Relaxed structures from a DFT study of the etch step *WO2 + *O → WO3(g) (the W is an adatom, and takes O from the terrace) on W(110) with 3.5 O per nm² on its terrace

They can include metastable forms and reference structures, such as a clean host or a free molecule. Learned potentials proposed many of the starting structures, and made any amorphous part.

A slab (O6W65), relaxed in r2SCAN+rVV10 with the first 32 atoms held:
71
Lattice="10.9511 0 0 -3.6504 10.3248 0 0 0 22.5" pbc="T T F"
W 0.913 1.291 6
W 3.65 1.291 6
W 6.388 1.291 6
W 9.126 1.291 6
W 0 3.872 6
W 2.738 3.872 6
W 5.475 3.872 6
W 8.213 3.872 6
W -0.913 6.453 6
W 1.825 6.453 6
W 4.563 6.453 6
W 7.301 6.453 6
W -1.825 9.034 6
W 0.913 9.034 6
W 3.65 9.034 6
W 6.388 9.034 6
W 0 0 8.235
W 2.738 0 8.235
W 5.476 0 8.235
W 8.213 0 8.235
W -0.913 2.581 8.235
W 1.825 2.581 8.235
W 4.563 2.581 8.235
W 7.301 2.581 8.235
W -1.825 5.162 8.235
W 0.913 5.162 8.235
W 3.65 5.162 8.235
W 6.388 5.162 8.235
W -2.738 7.744 8.235
W 0 7.744 8.235
W 2.738 7.744 8.235
W 5.475 7.744 8.235
W 4.592 6.475 10.426
W 0.885 1.264 10.451
W 3.648 1.301 10.498
W 6.36 1.312 10.506
W 9.115 1.277 10.489
W 0.005 3.866 10.462
W 2.728 3.87 10.478
W 5.47 3.875 10.466
W 8.211 3.866 10.485
W -0.888 6.45 10.49
W 1.832 6.454 10.497
W 7.312 6.452 10.479
W -1.823 9.02 10.463
W 0.921 9.034 10.477
W 3.643 9.043 10.471
W 6.377 9.023 10.466
W -1.752 5.128 12.604
W 3.7 5.193 12.574
W 2.817 7.729 12.624
W 5.456 7.799 12.615
W -3.586 10.299 12.646
W -0.897 10.309 12.611
W 8.264 0.016 12.669
W 1.765 2.588 12.661
W 7.222 2.627 12.661
W 9.964 2.65 12.7
W 6.395 5.162 12.685
W -2.727 7.734 12.685
W -0.013 7.765 12.687
W 1.773 10.303 12.705
W 4.599 2.553 12.937
W 0.869 5.133 12.951
O 1.432 0.84 13.843
O 6.833 6.796 13.835
O 8.63 1.655 13.851
O 1.48 8.613 13.852
W 2.806 3.98 14.572
O 1.224 5.048 14.849
O 4.203 2.743 14.867

A slab (O6W65), relaxed in r2SCAN+rVV10 with the first 32 atoms held:
71
Lattice="10.9511 0 0 -3.6504 10.3248 0 0 0 22.5" pbc="T T F"
W 0.913 1.291 6
W 3.65 1.291 6
W 6.388 1.291 6
W 9.126 1.291 6
W 0 3.872 6
W 2.738 3.872 6
W 5.475 3.872 6
W 8.213 3.872 6
W -0.913 6.453 6
W 1.825 6.453 6
W 4.563 6.453 6
W 7.301 6.453 6
W -1.825 9.034 6
W 0.913 9.034 6
W 3.65 9.034 6
W 6.388 9.034 6
W 0 0 8.235
W 2.738 0 8.235
W 5.476 0 8.235
W 8.213 0 8.235
W -0.913 2.581 8.235
W 1.825 2.581 8.235
W 4.563 2.581 8.235
W 7.301 2.581 8.235
W -1.825 5.162 8.235
W 0.913 5.162 8.235
W 3.65 5.162 8.235
W 6.388 5.162 8.235
W -2.738 7.744 8.235
W 0 7.744 8.235
W 2.738 7.744 8.235
W 5.475 7.744 8.235
W 0.888 1.274 10.427
W 3.648 1.289 10.491
W 6.371 1.298 10.495
W 9.119 1.289 10.478
W 0.018 3.862 10.464
W 2.75 3.871 10.481
W 5.471 3.874 10.461
W 8.215 3.872 10.485
W -0.879 6.429 10.503
W 1.835 6.439 10.498
W 4.597 6.479 10.456
W 7.31 6.461 10.49
W -1.819 9.025 10.471
W 0.913 9.03 10.476
W 3.66 9.037 10.463
W 6.4 9.042 10.466
W 1.774 2.527 12.591
W 7.264 2.602 12.638
W -1.722 5.134 12.645
W 2.734 7.739 12.614
W -3.587 10.247 12.59
W -0.975 10.324 12.624
W 8.205 0.002 12.679
W 10.026 2.592 12.678
W 6.479 5.078 12.691
W 3.738 5.154 12.666
W 0.061 7.747 12.703
W 8.166 7.721 12.673
W 5.419 7.799 12.675
W 1.824 10.277 12.672
W 4.625 2.584 12.92
W 0.904 5.178 12.942
O 8.66 1.597 13.839
O 7.811 6.074 13.846
O 4.057 6.894 13.854
O 0.361 9.424 13.853
W 2.707 3.743 14.572
O 4.281 2.682 14.836
O 1.302 4.983 14.865

A slab (O6W65), relaxed in r2SCAN+rVV10 with the first 32 atoms held:
71
Lattice="10.9511 0 0 -3.6504 10.3248 0 0 0 22.5" pbc="T T F"
W 0.913 1.291 6
W 3.65 1.291 6
W 6.388 1.291 6
W 9.126 1.291 6
W 0 3.872 6
W 2.738 3.872 6
W 5.475 3.872 6
W 8.213 3.872 6
W -0.913 6.453 6
W 1.825 6.453 6
W 4.563 6.453 6
W 7.301 6.453 6
W -1.825 9.034 6
W 0.913 9.034 6
W 3.65 9.034 6
W 6.388 9.034 6
W 0 0 8.235
W 2.738 0 8.235
W 5.476 0 8.235
W 8.213 0 8.235
W -0.913 2.581 8.235
W 1.825 2.581 8.235
W 4.563 2.581 8.235
W 7.301 2.581 8.235
W -1.825 5.162 8.235
W 0.913 5.162 8.235
W 3.65 5.162 8.235
W 6.388 5.162 8.235
W -2.738 7.744 8.235
W 0 7.744 8.235
W 2.738 7.744 8.235
W 5.475 7.744 8.235
W 2.73 3.865 10.432
W 6.41 9.057 10.415
W 0.914 1.291 10.483
W 3.65 1.294 10.483
W 6.403 1.283 10.5
W 9.131 1.29 10.49
W -0.004 3.867 10.491
W 5.47 3.865 10.488
W 8.217 3.864 10.464
W 4.564 6.433 10.481
W 7.317 6.447 10.482
W -0.905 6.451 10.477
W 1.844 6.454 10.497
W -1.816 9.033 10.48
W 0.935 9.021 10.464
W 3.662 9.028 10.517
W 4.493 2.603 12.631
W 0.983 5.099 12.584
W 5.594 7.741 12.594
W -2.721 7.787 12.645
W -0.845 10.278 12.592
W 7.305 2.537 12.688
W 1.819 2.58 12.687
W 9.983 2.591 12.663
W -1.8 5.132 12.687
W 3.658 5.153 12.69
W 0.009 7.742 12.687
W 4.624 10.196 12.703
W 1.772 10.314 12.719
W 7.289 10.307 12.675
W 6.502 5.102 12.767
W 2.707 7.753 12.826
O 0.487 1.569 13.842
O 5.863 1.689 13.832
O -1.368 6.76 13.844
O 3.157 9.483 13.926
O 3.003 6.47 14.483
W 4.906 6.412 14.595
O 6.317 5.243 14.783

A slab (O3W64), relaxed in r2SCAN+rVV10 with the first 32 atoms held:
67
Lattice="10.9511 0 0 -3.6504 10.3248 0 0 0 22.5" pbc="T T F"
W 0.913 1.291 6
W 3.65 1.291 6
W 6.388 1.291 6
W 9.126 1.291 6
W 0 3.872 6
W 2.738 3.872 6
W 5.475 3.872 6
W 8.213 3.872 6
W -0.913 6.453 6
W 1.825 6.453 6
W 4.563 6.453 6
W 7.301 6.453 6
W -1.825 9.034 6
W 0.913 9.034 6
W 3.65 9.034 6
W 6.388 9.034 6
W 0 0 8.235
W 2.738 0 8.235
W 5.476 0 8.235
W 8.213 0 8.235
W -0.913 2.581 8.235
W 1.825 2.581 8.235
W 4.563 2.581 8.235
W 7.301 2.581 8.235
W -1.825 5.162 8.235
W 0.913 5.162 8.235
W 3.65 5.162 8.235
W 6.388 5.162 8.235
W -2.738 7.744 8.235
W 0 7.744 8.235
W 2.738 7.744 8.235
W 5.475 7.744 8.235
W 0.917 1.287 10.483
W 3.656 1.293 10.489
W 6.393 1.29 10.488
W 9.133 1.292 10.492
W 0.001 3.864 10.492
W 2.747 3.869 10.456
W 5.485 3.864 10.488
W 8.226 3.863 10.457
W -0.91 6.448 10.487
W 4.568 6.45 10.473
W 7.312 6.446 10.487
W 1.829 6.456 10.487
W -1.825 9.028 10.488
W 0.927 9.024 10.451
W 3.648 9.03 10.487
W 6.394 9.026 10.456
W 1.015 5.11 12.606
W 3.677 5.141 12.639
W 6.395 5.157 12.616
W 2.733 7.747 12.644
W 5.504 7.725 12.639
W 4.647 10.246 12.606
W -0.821 10.261 12.582
W 0.008 0.001 12.711
W 1.828 2.574 12.712
W 4.515 2.595 12.662
W 7.318 2.58 12.698
W 9.985 2.619 12.666
W -1.817 5.147 12.698
W 0.017 7.737 12.706
W 8.184 7.785 12.662
W 1.837 10.31 12.706
O 5.914 1.624 13.85
O -1.386 6.79 13.85
O 0.455 1.614 13.865

A slab (O6W65), relaxed in r2SCAN+rVV10 with the first 32 atoms held:
71
Lattice="10.9511 0 0 -3.6504 10.3248 0 0 0 22.5" pbc="T T F"
W 0.913 1.291 6
W 3.65 1.291 6
W 6.388 1.291 6
W 9.126 1.291 6
W 0 3.872 6
W 2.738 3.872 6
W 5.475 3.872 6
W 8.213 3.872 6
W -0.913 6.453 6
W 1.825 6.453 6
W 4.563 6.453 6
W 7.301 6.453 6
W -1.825 9.034 6
W 0.913 9.034 6
W 3.65 9.034 6
W 6.388 9.034 6
W 0 0 8.235
W 2.738 0 8.235
W 5.476 0 8.235
W 8.213 0 8.235
W -0.913 2.581 8.235
W 1.825 2.581 8.235
W 4.563 2.581 8.235
W 7.301 2.581 8.235
W -1.825 5.162 8.235
W 0.913 5.162 8.235
W 3.65 5.162 8.235
W 6.388 5.162 8.235
W -2.738 7.744 8.235
W 0 7.744 8.235
W 2.738 7.744 8.235
W 5.475 7.744 8.235
W 4.588 6.487 10.431
W 0.902 1.275 10.466
W 3.65 1.297 10.485
W 6.37 1.303 10.488
W 9.107 1.307 10.465
W -0.006 3.875 10.49
W 2.711 3.871 10.484
W 5.472 3.875 10.49
W 8.206 3.875 10.488
W -0.904 6.44 10.49
W 7.322 6.445 10.465
W 1.825 6.457 10.46
W -1.822 9.025 10.489
W 0.915 9.034 10.479
W 6.393 9.042 10.483
W 3.649 9.051 10.481
W 5.375 0.037 12.626
W 10.893 0.039 12.624
W -0.889 2.544 12.627
W 1.775 2.553 12.603
W 3.678 5.212 12.577
W 6.33 5.215 12.634
W 0.086 7.692 12.614
W 5.512 7.698 12.613
W 7.262 2.56 12.702
W 9.104 5.164 12.686
W 8.212 7.735 12.7
W 2.736 7.768 12.685
W -0.912 10.256 12.683
W 4.555 10.314 12.681
W 4.534 2.558 12.757
W 0.92 5.189 12.873
O 8.701 3.5 13.833
O 4.147 8.685 13.828
O -2.369 9.393 13.841
O 3.089 2.404 14.372
W 2.905 4.251 14.839
O 1.146 4.875 14.81
O 3.874 4.866 16.108

A slab (O6W65), relaxed in r2SCAN+rVV10 with the first 32 atoms held:
71
Lattice="10.9511 0 0 -3.6504 10.3248 0 0 0 22.5" pbc="T T F"
W 0.913 1.291 6
W 3.65 1.291 6
W 6.388 1.291 6
W 9.126 1.291 6
W 0 3.872 6
W 2.738 3.872 6
W 5.475 3.872 6
W 8.213 3.872 6
W -0.913 6.453 6
W 1.825 6.453 6
W 4.563 6.453 6
W 7.301 6.453 6
W -1.825 9.034 6
W 0.913 9.034 6
W 3.65 9.034 6
W 6.388 9.034 6
W 0 0 8.235
W 2.738 0 8.235
W 5.476 0 8.235
W 8.213 0 8.235
W -0.913 2.581 8.235
W 1.825 2.581 8.235
W 4.563 2.581 8.235
W 7.301 2.581 8.235
W -1.825 5.162 8.235
W 0.913 5.162 8.235
W 3.65 5.162 8.235
W 6.388 5.162 8.235
W -2.738 7.744 8.235
W 0 7.744 8.235
W 2.738 7.744 8.235
W 5.475 7.744 8.235
W 6.414 9.067 10.418
W 0.914 1.303 10.476
W 3.662 1.275 10.475
W 6.389 1.284 10.488
W 9.114 1.308 10.472
W -0.018 3.876 10.498
W 2.715 3.864 10.461
W 5.477 3.869 10.491
W 8.2 3.863 10.471
W -0.902 6.446 10.5
W 1.832 6.465 10.476
W 4.545 6.455 10.479
W 7.312 6.461 10.48
W -1.8 9.029 10.474
W 0.95 9.007 10.487
W 3.66 9.036 10.489
W 4.509 2.556 12.637
W 3.595 5.12 12.593
W 5.529 7.804 12.588
W -3.628 10.31 12.594
W -0.927 10.323 12.607
W 4.642 10.301 12.623
W 1.866 2.507 12.651
W 7.317 2.547 12.692
W 10.011 2.615 12.691
W 0.997 5.103 12.692
W 6.376 5.145 12.705
W 8.999 5.175 12.699
W 0.021 7.696 12.69
W -2.748 7.798 12.652
W 1.853 10.285 12.694
W 2.711 7.749 12.903
O 5.863 1.663 13.842
O -1.432 6.768 13.849
O 0.517 3.512 13.853
O 4.995 4.915 14.309
W 4.781 6.767 14.819
O 3.022 7.393 14.826
O 5.761 7.35 16.095

A slab (O6W65), relaxed in r2SCAN+rVV10 with the first 32 atoms held:
71
Lattice="10.9511 0 0 -3.6504 10.3248 0 0 0 22.5" pbc="T T F"
W 0.913 1.291 6
W 3.65 1.291 6
W 6.388 1.291 6
W 9.126 1.291 6
W 0 3.872 6
W 2.738 3.872 6
W 5.475 3.872 6
W 8.213 3.872 6
W -0.913 6.453 6
W 1.825 6.453 6
W 4.563 6.453 6
W 7.301 6.453 6
W -1.825 9.034 6
W 0.913 9.034 6
W 3.65 9.034 6
W 6.388 9.034 6
W 0 0 8.235
W 2.738 0 8.235
W 5.476 0 8.235
W 8.213 0 8.235
W -0.913 2.581 8.235
W 1.825 2.581 8.235
W 4.563 2.581 8.235
W 7.301 2.581 8.235
W -1.825 5.162 8.235
W 0.913 5.162 8.235
W 3.65 5.162 8.235
W 6.388 5.162 8.235
W -2.738 7.744 8.235
W 0 7.744 8.235
W 2.738 7.744 8.235
W 5.475 7.744 8.235
W 0.878 1.263 10.436
W 3.637 1.291 10.474
W 6.366 1.315 10.492
W 9.111 1.292 10.488
W 0.018 3.86 10.459
W 2.755 3.872 10.489
W 5.462 3.876 10.48
W 8.224 3.871 10.486
W -0.897 6.439 10.485
W 1.831 6.439 10.491
W 4.582 6.459 10.486
W 7.304 6.46 10.495
W -1.83 9.031 10.46
W 0.907 9.037 10.461
W 3.652 9.037 10.471
W 6.376 9.033 10.484
W 5.434 0.029 12.609
W 1.759 2.512 12.589
W 7.241 2.617 12.637
W -1.708 5.133 12.637
W 0.017 7.762 12.608
W 2.675 7.846 12.604
W -3.594 10.251 12.596
W -0.922 10.312 12.631
W 8.213 0.017 12.705
W 10.016 2.59 12.704
W 6.45 5.145 12.693
W 3.699 5.236 12.673
W -2.734 7.732 12.692
W 5.384 7.813 12.687
W 0.963 5.184 12.755
W 4.567 2.569 12.869
O 7.896 6.087 13.83
O 8.621 1.655 13.857
O 5.155 6.165 13.868
O 2.315 5.325 14.418
O 4.31 2.932 14.802
W 2.53 3.474 14.85
O 1.596 2.841 16.135
